Relaxed point defects in AsSbAl2 (I-42d)

Each is one defect in a periodic cell, named by the atoms that it adds and removes. Nearby atoms may have rearranged, and its site needn't be the most stable one. Unless it was free, the lattice is the bulk crystal's, which may come from another functional.

One interstitial H atom (Al16As8HSb8), relaxed in r2SCAN+rVV10 with the lattice free:
33
Lattice="5.9686 5.9403 0 5.8727 -5.8448 -0.0002 0.1437 17.6779 -11.8327" pbc="T T T"
As 6.009 17.732 -11.83
Sb 3.125 20.594 -11.829
Sb 9.022 20.711 -11.829
As 6.139 23.573 -11.83
Al 7.369 13.266 -10.352
Al 4.683 16.255 -10.352
Al 10.63 16.272 -10.398
Al 7.39 19.188 -10.398
As 5.978 8.867 -8.93
Sb 3.041 11.79 -8.898
As 6.026 14.76 -8.899
Sb 8.962 11.838 -8.805
Al 4.534 7.562 -7.418
Al 1.561 10.137 -7.435
Al 7.422 10.173 -7.418
Al 4.522 13.443 -7.435
Sb 6.034 5.95 -5.936
As 3.042 8.86 -5.941
As 8.913 8.875 -5.941
Sb 5.921 11.785 -5.935
H 2.993 5.898 -5.583
Al 4.028 4.763 -4.695
Al 1.959 7.032 -4.695
Al 7.637 7.408 -4.432
Al 4.318 10.327 -4.432
Sb 5.93 2.975 -3.18
Sb 5.978 8.867 -2.965
As 8.914 5.945 -2.928
As 2.993 5.897 -2.729
Al 4.493 1.4 -1.581
Al 7.367 4.55 -1.581
Al 7.326 -1.315 -1.416
Al 10.406 1.42 -1.416
